Relaxed point defects in Zn2PtO4 (P4122)

Each is one defect in a periodic cell, named by the atoms that it adds and removes. Nearby atoms may have rearranged, and its site needn't be the most stable one. Unless it was free, the lattice is the bulk crystal's, which may come from another functional.

O in place of one Pt atom (O65Pt15Zn32, charge -3, atomic moments summing to 0.9 μB), loosely relaxed in r2SCAN:
112
Lattice="6.0507 6.0507 -8.5123 6.0507 -6.0507 -8.5123 -6.0507 6.0507 -8.5123" pbc="T T T"
Zn 4.645 6.072 -23.444
O 5.956 4.496 -23.324
O 4.517 3.204 -21.406
Pt 3.034 4.61 -21.286
Zn 6.043 4.7 -21.258
O 4.484 6.013 -21.34
O 7.579 3.17 -21.163
O 2.84 1.581 -19.2
O 6.128 1.598 -19.16
O 2.916 4.537 -19.248
O 6.135 4.49 -19.193
O 8.979 1.588 -19.064
Pt 1.524 3.042 -19.122
Pt 7.532 3.04 -19.145
O 2.882 7.604 -19.054
Zn 4.507 4.455 -18.031
O 7.764 0.186 -17.153
O 1.447 3.004 -17.163
O 1.516 8.908 -17.16
Zn 5.938 1.426 -17.076
Pt 9.168 1.541 -17.055
O 7.645 2.902 -17.133
O 1.54 6.153 -17.088
O 10.654 0.174 -17.005
O 4.467 6.146 -16.98
Pt 3.007 7.518 -17.029
Zn 0.235 1.486 -16.944
O 4.696 2.955 -16.869
Zn 1.541 4.502 -15.999
Zn 7.561 4.529 -15.983
Zn 1.518 10.411 -15.887
Zn 4.389 0.024 -15.137
O 9.246 1.586 -15.025
O 3.115 7.565 -15.011
O -0.092 7.664 -14.96
O -0.065 1.594 -14.9
O 5.934 1.567 -14.928
Pt 4.558 3.016 -14.921
Pt -1.448 3.062 -14.899
O 5.977 4.486 -14.853
Zn 4.654 6.031 -14.915
Zn -1.396 6.094 -14.904
Pt -1.5 9.124 -14.905
O 9.208 -1.494 -14.79
O 3.219 1.586 -14.816
O -0.072 4.529 -14.828
O 3.154 4.527 -14.797
O 3.135 -1.608 -14.709
Zn 7.561 1.528 -13.893
Zn 1.593 1.562 -13.827
Zn 1.507 7.593 -13.82
O -1.552 3.179 -12.879
O 4.49 3.185 -12.867
O 4.478 -2.918 -12.825
O 4.463 -0.095 -12.794
Pt 3.022 4.595 -12.776
Zn -0.011 4.704 -12.766
Zn 6.043 4.669 -12.794
O -1.594 5.994 -12.845
O 4.474 5.985 -12.822
Pt 3.029 -1.48 -12.718
Zn 6.05 -1.335 -12.731
O 1.582 -0.075 -12.692
O 7.65 -0.038 -12.712
O 1.534 3.196 -12.663
O 7.597 3.162 -12.693
O 1.577 5.999 -12.699
O 7.632 -2.866 -12.65
Zn 4.488 1.541 -11.753
Zn -1.542 1.562 -11.709
Zn -1.601 7.632 -11.694
O -3.168 4.498 -10.809
O 2.888 4.529 -10.753
O 2.89 -1.518 -10.692
O 6.143 -1.538 -10.69
Pt 7.518 3.036 -10.673
O 0.055 4.476 -10.745
O 6.15 4.506 -10.741
O 6.174 -4.457 -10.576
Zn 1.382 0.02 -10.624
Zn 7.447 0.008 -10.64
O 0.074 1.597 -10.602
O 6.115 1.592 -10.616
Pt 1.459 3.053 -10.649
Zn 1.352 6.065 -10.62
O 2.877 1.57 -10.532
Zn 4.557 -1.499 -9.562
Zn 4.544 4.597 -9.587
Zn -1.659 4.596 -9.53
O 1.56 0.131 -8.554
O 1.492 2.94 -8.63
O -4.631 5.883 -8.625
O 4.445 0.141 -8.462
Zn -0.025 1.428 -8.51
Zn 6.023 1.411 -8.534
Pt 2.997 1.542 -8.514
O 4.581 -3.091 -8.392
O -1.572 2.861 -8.367
O 4.489 2.947 -8.421
O -3.134 5.835 -8.434
O -0.714 5.644 -8.296
Zn 1.055 4.706 -7.651
O 3.143 1.59 -6.497
O -0.097 1.548 -6.414
O 3.175 -1.515 -6.32
Pt -1.494 2.986 -6.326
O -0.075 4.346 -6.134
Zn 1.527 1.596 -5.306
Pt 3.017 -1.467 -4.298
O 1.563 -0.082 -4.267
Zn -1.48 1.527 -3.16
Zn 1.492 0.083 -2.169

O in place of one Pt atom (O65Pt15Zn32, charge -5, atomic moments summing to 0.9 μB), loosely relaxed in r2SCAN:
112
Lattice="6.0507 6.0507 -8.5123 6.0507 -6.0507 -8.5123 -6.0507 6.0507 -8.5123" pbc="T T T"
Zn 4.669 6.076 -23.443
O 6.002 4.486 -23.296
O 4.532 3.206 -21.392
O 4.492 6.021 -21.351
Pt 3.048 4.605 -21.287
Zn 6.065 4.717 -21.272
O 7.593 3.181 -21.168
O 2.917 4.539 -19.251
O 2.897 1.59 -19.168
O 6.136 1.608 -19.168
Pt 7.514 3.075 -19.151
O 6.122 4.529 -19.209
Pt 1.517 3.02 -19.14
O 8.955 1.627 -19.046
O 2.936 7.574 -19.048
Zn 4.503 4.441 -18.025
O 1.407 2.935 -17.163
O 1.524 8.87 -17.187
O 7.706 0.23 -17.124
Zn 5.924 1.469 -17.071
O 7.572 2.992 -17.142
O 1.56 6.132 -17.083
Zn 0.127 1.47 -16.981
Pt 9.077 1.609 -17.026
O 4.49 6.132 -16.969
Pt 3.025 7.504 -17.026
O 10.446 0.229 -16.927
O 4.644 2.935 -16.89
Zn 1.548 4.441 -16.027
Zn 4.158 0.052 -15.421
O 9.197 1.626 -15.006
O 3.114 7.574 -15.005
O -0.082 7.661 -14.951
O -0.085 1.608 -14.884
O 3.155 1.589 -14.884
O 5.899 1.564 -14.947
Pt 4.536 3.02 -14.914
Pt -1.463 3.075 -14.9
Zn 4.637 6.03 -14.905
Zn -1.392 6.1 -14.918
Pt -1.472 9.134 -14.891
O 9.224 -1.489 -14.79
O -0.072 4.529 -14.843
O 3.134 4.537 -14.801
O 5.958 4.496 -14.843
O 3.161 -1.601 -14.673
Zn 7.507 1.522 -13.904
Zn 1.591 1.575 -13.825
Zn 1.517 7.618 -13.818
O -1.542 3.182 -12.884
O 4.444 3.188 -12.881
O -1.6 5.998 -12.863
O 4.486 -2.915 -12.81
Pt 3.002 4.607 -12.764
Zn -0.015 4.717 -12.781
Zn 6.055 4.748 -12.791
O 4.44 6.008 -12.82
O 7.657 -2.865 -12.66
Pt 3.049 -1.463 -12.699
Zn 6.046 -1.304 -12.75
O 1.599 -0.053 -12.677
O 4.478 -0.09 -12.689
O 7.661 -0.043 -12.719
O 7.615 3.136 -12.73
O 1.518 3.206 -12.66
O 1.557 6.022 -12.701
Zn -1.517 1.567 -11.722
Zn 4.501 1.59 -11.741
Zn -1.59 7.626 -11.716
O 6.063 4.288 -10.901
O -3.162 4.451 -10.867
O 0.049 4.486 -10.756
O 6.144 -1.555 -10.698
O 2.876 -1.489 -10.673
Pt 7.528 2.98 -10.716
O 2.877 4.562 -10.75
O 6.203 -4.486 -10.593
Zn 1.393 0.049 -10.623
Zn 7.464 -0.02 -10.635
O 6.14 1.535 -10.632
O 0.083 1.61 -10.59
Pt 1.472 3.084 -10.649
Zn 1.383 6.076 -10.61
O 2.887 1.61 -10.526
Zn -4.154 6.103 -10.116
Zn 4.567 -1.473 -9.58
Zn -1.582 4.492 -9.544
Zn 4.928 4.72 -9.43
O -5.401 5.638 -8.703
O 1.586 0.167 -8.555
O 1.517 2.97 -8.626
O 4.465 0.166 -8.474
Zn 0.001 1.419 -8.493
Zn 6.05 1.419 -8.535
Pt 3.025 1.578 -8.514
O -3.024 5.445 -8.514
O 4.53 -3.059 -8.397
O -1.523 2.819 -8.354
O 4.535 2.97 -8.402
O -0.649 5.637 -8.324
Zn 1.127 4.719 -7.597
Zn -4.468 4.492 -7.484
Zn 1.485 -1.472 -7.448
O 3.164 1.609 -6.503
O 3.175 -1.489 -6.355
O -0.09 1.535 -6.397
Pt -1.477 2.98 -6.312
O -0.013 4.288 -6.128
Zn 1.549 1.589 -5.289
Pt 3.002 -1.463 -4.328
O 1.573 -0.09 -4.34
Zn -1.456 1.523 -3.123

O in place of one Pt atom (O65Pt15Zn32, charge +1, atomic moments summing to 0.9 μB), loosely relaxed in r2SCAN:
112
Lattice="6.0507 6.0507 -8.5123 6.0507 -6.0507 -8.5123 -6.0507 6.0507 -8.5123" pbc="T T T"
Zn 4.654 6.07 -23.423
O 4.517 3.19 -21.413
O 4.474 5.976 -21.353
Zn 6.04 4.669 -21.267
O 7.587 3.165 -21.172
Zn 4.525 7.571 -20.231
O 2.899 4.511 -19.265
O 6.124 4.48 -19.197
O 6.103 1.577 -19.101
Pt 1.507 3.018 -19.134
Pt 7.517 3.031 -19.147
O 2.891 7.6 -19.052
O 8.939 1.556 -19.046
Zn 4.511 4.506 -18.053
O 1.422 2.974 -17.21
O 7.568 0.137 -17.07
Zn 5.975 1.48 -17.059
O 7.604 2.901 -17.13
O 1.576 6.147 -17.088
O 1.544 8.932 -17.146
O 10.585 0.136 -16.982
O 3.026 0.707 -17.028
Zn 0.077 1.479 -16.994
Pt 9.077 1.496 -17.026
O 4.476 6.146 -16.965
Pt 3.026 7.526 -17.026
O 4.63 2.975 -16.844
Zn 1.541 4.507 -16.002
Zn 1.547 10.396 -15.84
O -0.052 1.577 -14.953
O 5.928 1.558 -14.985
O 9.214 1.555 -15.006
O 3.161 7.6 -15
O -0.078 7.654 -14.957
O 5.913 -1.52 -14.868
Pt -1.466 3.031 -14.906
Pt 4.542 3.018 -14.919
O -0.072 4.479 -14.857
O 5.942 4.455 -14.859
Zn -1.374 6.06 -14.914
Zn 4.653 6.058 -14.893
Pt -1.48 9.096 -14.914
O -0.088 10.549 -14.851
O 3.167 -1.534 -14.752
O 9.201 -1.527 -14.804
Zn 4.587 0.054 -14.79
O 3.151 4.511 -14.788
O 3.248 1.597 -14.74
Zn 7.568 1.536 -13.862
Zn 1.542 1.561 -13.795
Zn 1.528 7.572 -13.822
O 4.514 -2.886 -12.86
O -1.536 3.165 -12.881
O 4.512 3.182 -12.874
Pt 9.075 -1.464 -12.781
Zn 6.064 -1.395 -12.769
Pt 3.026 4.586 -12.76
Zn 0.011 4.669 -12.786
Zn 6.037 4.657 -12.77
O -1.572 5.959 -12.842
O 4.482 5.977 -12.814
O 7.588 -2.869 -12.667
Pt 3.023 -1.481 -12.73
O 1.571 -0.09 -12.699
O 4.487 -0.106 -12.737
O 7.619 -0.074 -12.726
O 7.586 3.164 -12.679
O 1.577 5.976 -12.698
O 1.533 3.19 -12.639
Zn 4.509 1.559 -11.692
Zn -1.542 7.61 -11.746
O -3.167 4.517 -10.787
O -3.249 7.647 -10.803
O 6.16 -1.595 -10.681
O 2.877 -1.546 -10.722
Pt 7.531 3.035 -10.654
O 0.089 4.498 -10.689
O 2.901 4.525 -10.736
O 6.187 4.529 -10.672
O 6.173 -4.494 -10.557
Zn 1.374 0.01 -10.627
Zn 7.449 0.007 -10.647
O 0.08 1.603 -10.583
O 6.14 1.591 -10.598
Pt 1.481 3.046 -10.625
Zn 1.398 6.07 -10.629
O 2.877 1.561 -10.531
Zn -1.546 4.344 -9.699
Zn 4.527 -1.519 -9.569
Zn 4.541 4.552 -9.566
O 1.577 0.102 -8.559
O 1.541 2.907 -8.604
O -4.194 5.985 -8.573
O 4.474 0.102 -8.469
Zn 0.003 1.393 -8.503
Zn 6.048 1.393 -8.524
Pt 3.026 1.5 -8.514
O -1.86 5.983 -8.454
O 4.499 -3.151 -8.41
O -1.542 2.88 -8.393
O 4.511 2.906 -8.423
Zn 1.524 -1.518 -7.459
Zn 1.509 4.552 -7.461
O 3.175 1.56 -6.496
O -0.089 1.591 -6.43
Pt -1.479 3.035 -6.373
O 3.174 -1.547 -6.305
Zn 1.543 1.558 -5.335
Pt 3.029 -1.483 -4.297
O 1.565 -0.107 -4.29
Zn -1.519 1.536 -3.165
Zn 1.463 0.053 -2.237

Zn in place of one O atom (O63Pt16Zn33, charge +2), loosely relaxed in r2SCAN:
112
Lattice="6.0507 6.0507 -8.5123 6.0507 -6.0507 -8.5123 -6.0507 6.0507 -8.5123" pbc="T T T"
Zn 4.607 6.014 -23.458
O 4.498 3.135 -21.392
Pt 3.031 4.553 -21.281
Zn 6.059 4.582 -21.336
O 4.497 5.957 -21.346
O 7.644 3.182 -21.222
Zn 4.3 7.55 -20.211
O 2.906 4.5 -19.26
O 6.185 4.508 -19.297
O 6.172 1.598 -19.158
Pt 7.574 3.039 -19.204
O 8.963 1.554 -19.068
Pt 1.499 3.007 -19.114
O 2.888 1.516 -18.98
O 2.826 7.562 -19.013
Zn 4.552 4.563 -18.147
O 7.613 2.92 -17.181
O 7.637 0.081 -17.102
Zn 6.095 1.441 -17.116
O 1.564 2.882 -17.078
O 1.581 6.129 -17.054
O 1.539 8.915 -17.109
O 1.61 0.116 -16.976
O 4.538 0.098 -17.003
O 10.529 0.097 -16.983
Zn 0.015 1.399 -16.991
Pt 9.078 1.489 -17.049
O 4.539 2.914 -16.963
O 4.522 6.156 -17.002
Zn -0.004 7.417 -17.007
Pt 3.033 7.517 -17.012
Pt 3.08 1.516 -16.897
Zn 1.527 10.545 -15.959
Zn 1.486 4.521 -15.931
Zn 7.549 4.498 -15.941
Zn 5 -0.119 -15.083
O 9.178 1.543 -15.023
O 6.002 1.579 -15.024
Pt 4.517 2.956 -14.972
O 3.188 7.588 -15.004
O 3.236 -1.524 -14.859
O -0.16 1.583 -14.879
Zn -1.424 6.049 -14.894
Zn 4.648 6.008 -14.895
O -0.093 7.604 -14.942
Pt -1.486 9.052 -14.903
O -0.095 10.506 -14.852
O 9.216 -1.563 -14.793
O 5.936 4.416 -14.813
O -0.132 4.477 -14.826
O 3.149 4.479 -14.808
Zn 2.812 1.081 -14.331
Zn 1.539 7.574 -13.857
Zn 7.575 1.528 -13.824
O 1.72 0.016 -13.108
Zn 0.47 1.564 -13.069
O 4.446 0.003 -13.013
O 4.531 -2.893 -12.877
Pt 3.079 -1.478 -12.854
O -1.575 3.132 -12.876
O 4.47 3.109 -12.921
Zn 6.08 -1.424 -12.758
Pt 3.033 4.569 -12.784
Zn 6.038 4.637 -12.751
Zn -0.017 4.738 -12.776
O 4.483 5.946 -12.818
O -1.616 5.971 -12.804
O 7.627 -0.096 -12.708
O 1.533 3.192 -12.678
O 1.6 5.976 -12.729
O 7.622 -2.917 -12.622
O 7.575 3.143 -12.639
Zn 4.546 1.541 -11.698
Zn -1.554 7.576 -11.681
O 0.157 1.516 -11.009
O 2.91 -1.501 -10.82
O 6.136 -1.598 -10.702
Pt 1.487 3.027 -10.684
O -3.176 4.485 -10.725
O 0.091 4.474 -10.717
O 2.887 4.509 -10.743
O 6.137 4.476 -10.671
Zn 1.41 6.056 -10.661
O 6.156 -4.485 -10.551
Zn 1.444 -0.037 -10.588
Zn 7.419 -0.033 -10.615
O 2.881 1.516 -10.568
O 6.121 1.555 -10.573
Pt 7.505 3.013 -10.618
Zn 4.518 -1.538 -9.584
Zn -1.527 4.504 -9.6
Zn 4.518 4.519 -9.571
O 1.514 2.844 -8.657
O 1.554 0.075 -8.568
O 4.465 0.071 -8.467
Pt 3.022 1.463 -8.532
O 4.503 -3.156 -8.408
Zn 0.039 1.386 -8.421
O -1.498 2.853 -8.423
O 4.493 2.875 -8.413
Zn 1.611 4.493 -7.519
O 3.148 1.532 -6.513
Pt 4.511 -3.012 -6.389
O -0.076 1.521 -6.378
Pt -1.435 2.989 -6.386
O 3.114 -1.525 -6.264
O 0.042 4.356 -6.315
Zn 1.562 1.508 -5.282
Pt 2.999 -1.486 -4.238
O 1.562 -0.098 -4.165
Zn -1.491 1.504 -3.181
Zn 1.408 -0.011 -2.062

Zn in place of one O atom (O63Pt16Zn33, charge -2), loosely relaxed in r2SCAN:
112
Lattice="6.0507 6.0507 -8.5123 6.0507 -6.0507 -8.5123 -6.0507 6.0507 -8.5123" pbc="T T T"
Zn 4.654 6.026 -23.439
O 4.521 3.184 -21.417
O 4.471 5.982 -21.325
O 7.602 3.152 -21.17
Zn 6.007 4.607 -21.229
Zn 4.487 7.582 -20.186
O 2.882 4.501 -19.281
O 8.943 1.536 -19.066
O 6.123 1.567 -19.134
Pt 7.525 3.008 -19.149
O 6.085 4.417 -19.133
O 2.872 7.575 -19.039
Zn 4.462 4.433 -18.02
O 1.569 2.828 -17.199
O 7.622 0.097 -17.085
Zn 0.048 1.365 -17.061
Zn 6.033 1.445 -17.056
O 7.614 2.889 -17.133
O 1.573 6.108 -17.059
O 1.543 8.941 -17.127
O 4.568 -0.001 -16.99
O 10.538 0.077 -17.003
Pt 3.05 1.375 -17.043
Pt 9.086 1.472 -17.045
O 4.457 6.116 -16.993
Zn 0.017 7.435 -17.023
Pt 3.017 7.513 -17.019
O 4.499 2.818 -16.881
Zn 1.556 4.43 -15.986
Zn 4.969 -0.108 -15.023
O 9.202 1.533 -15.024
O 3.152 7.592 -15.005
O 6.021 1.541 -14.945
O -0.155 1.561 -14.948
O -0.082 4.452 -14.877
O 6.082 4.639 -14.859
Zn -1.377 6.046 -14.912
Zn 4.669 5.998 -14.915
O -0.076 7.625 -14.949
Pt -1.461 9.084 -14.908
O 9.231 -1.524 -14.808
O 3.134 -1.345 -14.764
Pt 4.51 2.922 -14.842
O 3.139 4.48 -14.768
O -0.067 10.538 -14.831
Zn 2.887 1.096 -14.69
Zn 7.603 1.522 -13.826
Zn 1.543 7.581 -13.843
Zn 1.063 1.508 -13.447
O 4.482 -2.841 -12.89
O 4.463 -0.056 -12.855
O -1.535 3.131 -12.89
Zn 6.057 4.641 -12.856
Pt 9.07 -1.473 -12.786
O 4.497 3.175 -12.815
Pt 3.006 4.567 -12.753
Zn -0.014 4.684 -12.779
O -1.561 5.944 -12.847
O 4.445 5.95 -12.82
O 7.567 -2.856 -12.72
Pt 3.004 -1.444 -12.74
Zn 6.031 -1.395 -12.731
O 7.62 -0.089 -12.707
O 7.613 3.136 -12.663
O 1.564 5.98 -12.717
O 1.451 3.216 -12.587
O 1.463 -0.163 -12.49
Zn -1.546 7.593 -11.751
Zn 4.506 7.591 -11.754
Zn 4.504 1.55 -11.696
O -3.257 7.614 -10.94
O -3.142 4.469 -10.766
Pt 7.523 -3.035 -10.702
O 2.901 -1.588 -10.717
O 6.115 -1.543 -10.664
O 0.078 4.484 -10.673
O 2.879 4.519 -10.72
O 6.152 4.479 -10.74
O 6.106 -4.465 -10.647
Zn 7.432 -0.015 -10.62
O 0.067 1.592 -10.571
O 6.132 1.572 -10.584
Pt 1.465 3.042 -10.597
Pt 7.526 3.024 -10.644
Zn 1.375 6.053 -10.643
Zn 1.331 -0.051 -10.523
O 2.883 1.557 -10.524
Zn 4.521 -1.537 -9.563
Zn -1.542 4.468 -9.586
Zn 4.56 4.516 -9.617
O -4.497 6.06 -8.682
O 1.605 0.101 -8.568
O 1.554 2.877 -8.581
O 4.488 0.091 -8.468
Pt 3.043 1.487 -8.513
O 4.519 -3.179 -8.428
Zn 0.001 1.369 -8.448
O -1.539 2.853 -8.42
O 4.528 2.897 -8.417
Zn 1.586 4.522 -7.48
Zn -4.523 4.562 -7.453
Zn 1.549 -1.505 -7.434
O 3.174 1.543 -6.493
Pt 4.552 -3.03 -6.411
O -0.065 1.504 -6.415
Pt -1.484 3.032 -6.394
O 3.18 -1.516 -6.289
O 0.025 4.387 -6.313
Zn 1.541 1.498 -5.319
Pt 3.034 -1.497 -4.273
O 1.578 -0.133 -4.242
Zn 1.445 0.038 -2.199

Zn in place of one O atom (O63Pt16Zn33, charge +1, atomic moments summing to 0.9 μB), loosely relaxed in r2SCAN:
112
Lattice="6.0507 6.0507 -8.5123 6.0507 -6.0507 -8.5123 -6.0507 6.0507 -8.5123" pbc="T T T"
Zn 4.609 6.015 -23.463
O 4.51 3.142 -21.405
Pt 3.038 4.554 -21.284
Zn 6.06 4.589 -21.329
O 4.504 5.961 -21.348
O 7.632 3.181 -21.221
Zn 4.306 7.547 -20.207
O 2.909 4.495 -19.263
O 6.17 4.504 -19.281
Pt 7.558 3.042 -19.2
O 2.875 1.538 -19.108
O 6.158 1.602 -19.142
O 8.949 1.555 -19.062
O 2.83 7.556 -19.015
Zn 4.536 4.491 -18.1
O 7.607 2.92 -17.178
O 7.611 0.096 -17.087
Zn 6.048 1.46 -17.084
O 1.539 2.857 -17.1
O 1.586 6.114 -17.052
O 1.544 8.903 -17.115
O 1.562 0.055 -17.031
O 4.526 0.057 -16.986
O 10.52 0.098 -16.987
Zn 0.014 1.386 -17.015
Pt 9.067 1.488 -17.042
O 4.522 6.14 -17.013
Zn 0.006 7.415 -17.013
Pt 3.038 7.502 -17.013
Pt 3.028 1.448 -16.88
O 4.495 2.872 -16.902
Zn 1.523 10.532 -15.969
Zn 1.519 4.488 -15.938
Zn 7.569 4.517 -15.946
Zn 4.958 -0.1 -15.059
O 9.182 1.544 -15.019
O 5.996 1.568 -14.979
O 3.194 7.573 -15.004
O 3.22 -1.539 -14.852
O -0.149 1.572 -14.884
Pt 4.499 2.944 -14.885
Zn -1.408 6.049 -14.903
Zn 4.674 5.988 -14.903
O -0.086 7.612 -14.949
Pt -1.48 9.059 -14.909
O -0.092 10.511 -14.852
O 9.216 -1.559 -14.799
O -0.114 4.469 -14.839
O 3.147 4.491 -14.772
O 6.013 4.507 -14.827
Zn 2.774 1.132 -14.358
Zn 1.545 7.575 -13.859
Zn 7.574 1.525 -13.823
O 1.717 0.025 -13.091
Zn 0.474 1.572 -13.068
O 4.454 -0.016 -12.984
O 4.517 -2.892 -12.878
O -1.557 3.125 -12.883
Pt 3.067 -1.474 -12.848
Zn 6.072 -1.413 -12.752
O 4.493 3.151 -12.849
Pt 3.034 4.584 -12.756
Zn -0.004 4.734 -12.782
Zn 6.061 4.65 -12.788
O -1.593 5.964 -12.823
O 4.48 5.957 -12.808
O 7.636 -0.097 -12.703
O 1.532 3.201 -12.666
O 1.593 5.989 -12.717
O 7.616 -2.899 -12.644
O 7.594 3.142 -12.643
Zn 4.547 1.541 -11.697
Zn -1.562 7.58 -11.696
O 0.159 1.522 -11.001
O 2.901 -1.502 -10.814
O 6.123 -1.586 -10.697
Pt 1.489 3.035 -10.677
O -3.159 4.474 -10.739
O 0.088 4.472 -10.712
O 2.882 4.521 -10.713
O 6.154 4.483 -10.691
O 6.147 -4.482 -10.577
Pt 7.548 -3.048 -10.623
Zn 1.438 -0.037 -10.595
Zn 7.421 -0.041 -10.611
O 2.883 1.524 -10.567
O 6.13 1.555 -10.575
Pt 7.513 3.014 -10.626
Zn 1.389 6.062 -10.644
Zn 4.516 -1.537 -9.586
Zn -1.528 4.499 -9.591
Zn 4.543 4.524 -9.583
O 1.569 0.092 -8.584
O 1.517 2.851 -8.649
O 4.47 0.079 -8.473
Pt 3.03 1.474 -8.536
O 4.498 -3.159 -8.415
Zn 0.038 1.375 -8.42
O -1.496 2.839 -8.424
O 4.506 2.882 -8.419
Zn 1.589 4.503 -7.508
O 3.157 1.536 -6.518
Pt 4.527 -3.017 -6.398
O -0.073 1.534 -6.381
Pt -1.441 2.987 -6.388
O 3.146 -1.525 -6.275
O 0.02 4.368 -6.312
Zn 1.566 1.511 -5.288
Pt 3.017 -1.487 -4.25
O 1.586 -0.097 -4.184
Zn -1.505 1.511 -3.182
Zn 1.44 0.009 -2.099

Zn in place of one O atom (O63Pt16Zn33, charge -1, atomic moments summing to 0.8 μB), loosely relaxed in r2SCAN:
112
Lattice="6.0507 6.0507 -8.5123 6.0507 -6.0507 -8.5123 -6.0507 6.0507 -8.5123" pbc="T T T"
Zn 4.623 6.013 -23.446
O 4.51 3.166 -21.416
O 4.471 5.97 -21.337
O 7.608 3.141 -21.178
Zn 6.008 4.594 -21.246
Zn 4.462 7.569 -20.2
O 2.885 4.498 -19.271
Pt 7.529 3.016 -19.158
O 6.102 4.438 -19.164
O 8.94 1.54 -19.062
O 6.125 1.578 -19.128
O 2.869 7.566 -19.041
Zn 4.48 4.426 -18.032
O 1.544 2.824 -17.159
O 7.603 0.101 -17.076
Zn 6.02 1.462 -17.059
O 7.607 2.901 -17.143
O 1.577 6.104 -17.062
O 1.544 8.92 -17.134
O 4.541 0.003 -16.983
O 10.518 0.077 -16.998
Pt 3.011 1.363 -16.951
Pt 9.07 1.476 -17.04
O 4.469 6.112 -16.999
Zn 0.014 7.428 -17.032
Pt 3.022 7.504 -17.023
O 4.473 2.819 -16.861
Zn 1.555 4.441 -15.971
Zn 1.521 10.561 -15.966
Zn 4.971 -0.101 -15.047
O 9.193 1.541 -15.021
O -0.078 7.626 -14.957
O 3.166 7.586 -15.008
O -0.176 1.551 -14.948
O 6.019 1.555 -14.943
O -0.086 4.452 -14.868
Zn -1.375 6.048 -14.919
Zn 4.681 5.993 -14.922
Pt -1.47 9.076 -14.912
O 3.171 -1.5 -14.8
O 9.218 -1.545 -14.802
Pt 4.535 2.96 -14.825
O 3.151 4.5 -14.76
O 6.124 4.678 -14.847
O -0.08 10.525 -14.835
Zn 2.937 1.189 -14.555
Zn 7.6 1.526 -13.821
Zn 1.542 7.571 -13.849
Zn 0.956 1.539 -13.417
O 4.504 -2.869 -12.892
O 4.422 -0.034 -12.932
O -1.537 3.132 -12.893
Pt 3.013 -1.483 -12.778
Pt 9.067 -1.485 -12.776
O 4.521 3.202 -12.801
Pt -3.013 4.565 -12.784
Zn -0.012 4.701 -12.777
Zn 6.08 4.668 -12.845
O -1.563 5.957 -12.846
O 4.458 5.962 -12.817
O 7.578 -2.876 -12.693
Zn 6.034 -1.392 -12.738
O 7.616 -0.096 -12.711
O 7.616 3.147 -12.663
Pt 3.018 4.584 -12.747
O 1.568 5.984 -12.714
O 1.496 -0.158 -12.602
O 1.467 3.224 -12.598
Zn 4.517 1.56 -11.704
Zn -1.561 7.589 -11.735
Zn 4.519 7.574 -11.721
O 2.895 -1.561 -10.753
O -3.144 4.472 -10.763
O -3.215 7.621 -10.789
Pt 7.527 -3.039 -10.672
O 6.106 -1.557 -10.687
O 0.077 4.484 -10.676
O 2.878 4.527 -10.714
O 6.162 4.483 -10.73
O 6.123 -4.477 -10.622
Zn 1.366 -0.04 -10.581
Zn 7.432 -0.026 -10.621
O 0.082 1.581 -10.631
O 6.135 1.564 -10.595
Pt 1.469 3.047 -10.609
Pt 7.528 3.019 -10.647
Zn 1.371 6.059 -10.636
O 2.885 1.556 -10.542
Zn 4.514 -1.538 -9.577
Zn -1.541 4.474 -9.586
Zn 4.562 4.516 -9.615
O 1.603 0.106 -8.594
O 1.548 2.872 -8.598
O -4.517 6.046 -8.625
Zn 6.073 -4.693 -8.545
O 4.484 0.089 -8.48
Zn 0.003 1.354 -8.491
Pt 3.043 1.488 -8.528
O 4.503 -3.172 -8.426
O -1.53 2.847 -8.416
O 4.528 2.895 -8.42
Zn 1.565 -1.5 -7.454
Zn 1.582 4.514 -7.491
O 3.17 1.542 -6.507
Pt 4.543 -3.024 -6.409
O -0.09 1.558 -6.428
Pt -1.472 3.008 -6.396
O 3.188 -1.512 -6.29
O 0.01 4.375 -6.311
Zn 1.538 1.507 -5.324
O 1.604 -0.096 -4.212
Zn 1.456 0.031 -2.165
